Relaxed structures: Fm-3m SrF2(110) on P4mm BaTiO3(100)

2 cells of SrF2(110) on 3 of BaTiO3(100), with [1-10] along [001]; the film is strained by +3.3% and −1.1% in the plane and −0.8% along its normal. The learned potential PET-MAD placed the film on the substrate, for up to three pairs of terminations. DFT then relaxed up to 6 Å on each side of the interface, with the rest of the substrate held and the rest of the film rigid, and the same atoms of each slab alone.

The interface (15 Ba, 36 F, 45 O, 18 Sr and 15 Ti atoms), relaxed in r2SCAN+rVV10:
129
Lattice="0 4.0379 0 -11.9285 0 0 0 0 50.4" pbc="T T F"
O -9.947 1.968 7.125
O -5.971 1.968 7.125
O -1.995 1.968 7.125
Ba -11.919 0.02 7.17
Ba -7.943 0.02 7.17
Ba -3.966 0.02 7.17
O -7.961 1.98 9.036
O -3.985 1.98 9.036
O -0.009 1.98 9.036
Ti -9.925 2.074 9.018
Ti -5.949 2.074 9.018
Ti -1.972 2.074 9.018
O -9.943 3.969 9.028
O -5.966 3.969 9.028
O -1.99 3.969 9.028
Ba -11.925 0.014 11.075
Ba -7.949 0.014 11.075
Ba -3.973 0.014 11.075
O -9.943 1.972 11.065
O -5.966 1.972 11.065
O -1.99 1.972 11.065
O -7.952 1.974 13.036
O -3.976 1.974 13.036
O 0 1.974 13.036
Ti -9.94 2.087 13.036
Ti -5.964 2.087 13.036
Ti -1.988 2.087 13.036
O -9.94 3.953 13.036
O -5.964 3.953 13.036
O -1.988 3.953 13.036
Ba -7.952 0.013 15.024
Ba -3.976 0.013 15.024
Ba 0 0.013 15.024
O -9.94 1.974 15.024
O -5.964 1.974 15.024
O -1.988 1.974 15.024
O -7.952 1.974 17.012
O -3.976 1.974 17.012
O 0 1.974 17.012
Ti -9.94 2.087 17.012
Ti -5.964 2.087 17.012
Ti -1.988 2.087 17.012
O -9.94 3.953 17.012
O -5.964 3.953 17.012
O -1.988 3.953 17.012
Ba -7.952 0.013 19
Ba -3.976 0.013 19
Ba 0 0.013 19
O -9.94 1.974 19
O -5.964 1.974 19
O -1.988 1.974 19
O -11.917 1.968 20.985
O -7.903 1.975 20.976
O -3.93 1.963 20.996
Ti -10.013 2.098 20.972
Ti -6.006 2.098 20.976
Ti -2.046 2.098 20.996
O -9.945 3.947 20.965
O -5.935 3.942 20.987
O -1.985 3.941 21.012
Ba -7.981 0.015 22.942
O -9.931 1.97 22.916
Ba -0.043 0.012 23.014
O -5.914 1.964 22.969
Ba -3.982 0.013 23.069
O -1.988 1.981 23.061
O -7.95 1.967 24.773
O -11.795 1.938 24.934
Ti -9.945 2.11 24.854
Ti -6.16 2.098 24.879
O -9.93 3.929 24.916
O -5.956 3.925 24.938
Ti -2.068 2.094 25.02
O -3.891 1.95 25.098
O -1.895 3.919 25.12
F -9.975 1.962 26.886
F -6.304 1.956 26.852
Sr -11.622 4.024 26.863
F -1.354 1.952 26.98
Sr -4.761 4.019 27.218
F -3.893 1.999 27.883
Sr -8.108 1.975 28.895
F -9.599 3.994 28.914
F -6.574 3.995 28.943
F -0.588 4.002 29.095
Sr -2.113 1.988 29.367
F -3.424 4.009 29.422
F -9.498 1.979 31.023
F -6.664 1.98 31.023
Sr -10.967 3.999 31.084
Sr -5.147 4 31.126
F -0.505 1.981 31.195
F -3.686 1.984 31.264
Sr -8.065 1.982 33.143
Sr -2.101 1.982 33.143
F -9.556 4.001 33.143
F -6.574 4.001 33.143
F -3.592 4.001 33.143
F -0.61 4.001 33.143
F -9.556 1.982 35.168
F -6.574 1.982 35.168
F -3.592 1.982 35.168
F -0.61 1.982 35.168
Sr -11.047 4.001 35.168
Sr -5.083 4.001 35.168
Sr -8.065 1.982 37.192
Sr -2.101 1.982 37.192
F -9.556 4.001 37.192
F -6.574 4.001 37.192
F -3.592 4.001 37.192
F -0.61 4.001 37.192
F -9.549 1.981 39.229
F -6.577 1.98 39.228
F -3.585 1.981 39.229
F -0.613 1.98 39.228
Sr -11.047 4.001 39.191
Sr -5.082 4.001 39.191
F -9.553 3.998 41.212
F -6.579 3.998 41.213
F -3.589 3.998 41.212
F -0.614 3.998 41.213
Sr -8.065 1.979 41.316
Sr -2.101 1.979 41.316
Sr -11.046 3.996 43.094
Sr -5.082 3.996 43.094
F -9.662 1.978 43.242
F -6.466 1.978 43.244
F -3.698 1.978 43.242
F -0.502 1.978 43.244

The strained slab of Fm-3m SrF2(110) alone (36 F and 18 Sr atoms), relaxed in r2SCAN+rVV10:
54
Lattice="0 4.0379 0 -11.9285 0 0 0 0 30.24" pbc="T T F"
F -9.689 1.985 7.044
F -6.492 1.984 7.045
F -3.724 1.985 7.044
F -0.528 1.984 7.045
Sr -11.072 4.003 7.192
Sr -5.108 4.003 7.192
Sr -8.091 1.987 8.972
Sr -2.126 1.987 8.972
F -9.578 4.005 9.075
F -6.604 4.005 9.075
F -3.614 4.005 9.075
F -0.639 4.005 9.075
F -9.577 1.988 11.06
F -6.605 1.987 11.06
F -3.613 1.988 11.06
F -0.641 1.987 11.06
Sr -11.073 4.007 11.095
Sr -5.109 4.007 11.095
Sr -8.091 1.988 13.095
Sr -2.127 1.988 13.095
F -9.582 4.008 13.095
F -6.6 4.008 13.095
F -3.618 4.008 13.095
F -0.636 4.008 13.095
F -9.582 1.988 15.12
F -6.6 1.988 15.12
F -3.618 1.988 15.12
F -0.636 1.988 15.12
Sr -11.073 4.008 15.12
Sr -5.109 4.008 15.12
Sr -8.091 1.988 17.144
Sr -2.127 1.988 17.144
F -9.582 4.008 17.144
F -6.6 4.008 17.144
F -3.618 4.008 17.144
F -0.636 4.008 17.144
Sr -11.073 4.008 19.143
Sr -5.109 4.008 19.143
F -9.576 1.988 19.181
F -6.603 1.987 19.18
F -3.611 1.988 19.181
F -0.639 1.987 19.18
F -9.579 4.005 21.164
F -6.605 4.005 21.165
F -3.615 4.005 21.164
F -0.641 4.005 21.165
Sr -8.091 1.986 21.268
Sr -2.127 1.986 21.268
Sr -11.073 4.003 23.046
Sr -5.109 4.003 23.046
F -9.688 1.985 23.194
F -6.492 1.984 23.196
F -3.724 1.985 23.194
F -0.528 1.984 23.196

The interface (15 Ba, 36 F, 45 O, 18 Sr and 15 Ti atoms), relaxed in r2SCAN+rVV10:
129
Lattice="0 4.0379 0 -11.9285 0 0 0 0 50.4" pbc="T T F"
O -11.832 1.929 6.908
O -7.856 1.929 6.908
O -3.88 1.929 6.908
O -9.893 3.887 6.93
O -5.917 3.887 6.93
O -1.941 3.887 6.93
Ti -10.016 2.096 7.041
Ti -6.04 2.096 7.041
Ti -2.064 2.096 7.041
Ba -7.971 0.009 8.841
Ba -3.995 0.009 8.841
Ba -0.019 0.009 8.841
O -9.918 1.966 8.921
O -5.942 1.966 8.921
O -1.965 1.966 8.921
O -11.88 1.962 10.908
O -7.904 1.962 10.908
O -3.928 1.962 10.908
Ti -10.009 2.101 10.926
Ti -6.033 2.101 10.926
Ti -2.057 2.101 10.926
O -9.921 3.935 10.911
O -5.945 3.935 10.911
O -1.969 3.935 10.911
Ba -7.952 0.013 12.894
Ba -3.976 0.013 12.894
Ba 0 0.013 12.894
O -9.94 1.974 12.894
O -5.964 1.974 12.894
O -1.988 1.974 12.894
O -7.952 1.974 14.882
O -3.976 1.974 14.882
O 0 1.974 14.882
Ti -9.94 2.087 14.882
Ti -5.964 2.087 14.882
Ti -1.988 2.087 14.882
O -9.94 3.953 14.882
O -5.964 3.953 14.882
O -1.988 3.953 14.882
Ba -7.952 0.013 16.87
Ba -3.976 0.013 16.87
Ba 0 0.013 16.87
O -9.94 1.974 16.87
O -5.964 1.974 16.87
O -1.988 1.974 16.87
O -7.952 1.974 18.858
O -3.976 1.974 18.858
O 0 1.974 18.858
Ti -9.94 2.087 18.858
Ti -5.964 2.087 18.858
Ti -1.988 2.087 18.858
O -9.94 3.953 18.858
O -5.964 3.953 18.858
O -1.988 3.953 18.858
Ba -11.903 0.011 20.808
Ba -4.001 0.011 20.808
O -1.989 1.966 20.794
Ba -7.953 0.015 20.86
O -9.908 1.978 20.864
O -5.997 1.978 20.866
O -11.918 1.984 22.795
O -3.989 1.984 22.798
Ti -1.986 2.059 22.789
O -1.988 3.977 22.751
Ti -9.936 2.09 22.917
Ti -5.968 2.089 22.917
O -9.928 3.956 22.903
O -5.979 3.957 22.904
O -7.955 1.971 22.98
Ba -3.874 0.002 24.643
Ba -0.104 0.002 24.642
O -1.986 1.983 24.663
Ba -7.957 0.018 24.909
O -10.063 1.98 24.876
O -5.845 1.98 24.878
F -9.38 4.024 27.333
F -6.55 4.025 27.334
F -3.702 4.025 27.311
F -0.298 4.025 27.311
Sr -10.768 2.006 27.382
Sr -5.162 2.006 27.382
Sr -2.001 4.025 29.198
F -3.507 2.006 29.289
F -0.495 2.006 29.288
F -9.422 2.005 29.386
F -6.511 2.006 29.386
Sr -7.966 4.025 29.379
F -3.468 4.025 31.314
F -0.537 4.025 31.315
Sr -10.985 2.006 31.354
Sr -4.95 2.007 31.354
F -9.484 4.025 31.363
F -6.45 4.025 31.364
F -9.459 2.006 33.364
F -6.477 2.006 33.364
F -3.494 2.006 33.364
F -0.512 2.006 33.364
Sr -7.968 4.025 33.364
Sr -2.003 4.025 33.364
Sr -10.95 2.006 35.388
Sr -4.986 2.006 35.388
F -9.459 4.025 35.388
F -6.477 4.025 35.388
F -3.494 4.025 35.388
F -0.512 4.025 35.388
F -9.459 2.006 37.413
F -6.477 2.006 37.413
F -3.494 2.006 37.413
F -0.512 2.006 37.413
Sr -7.968 4.025 37.413
Sr -2.003 4.025 37.413
Sr -10.949 2.007 39.412
Sr -4.985 2.007 39.412
F -9.452 4.025 39.449
F -6.479 4.024 39.449
F -3.488 4.025 39.449
F -0.515 4.024 39.449
F -9.456 2.004 41.433
F -6.481 2.004 41.434
F -3.491 2.004 41.433
F -0.517 2.004 41.434
Sr -7.968 4.023 41.536
Sr -2.003 4.023 41.536
Sr -10.949 2.002 43.315
Sr -4.985 2.002 43.315
F -9.565 4.021 43.463
F -6.369 4.021 43.465
F -3.6 4.021 43.463
F -0.404 4.021 43.465
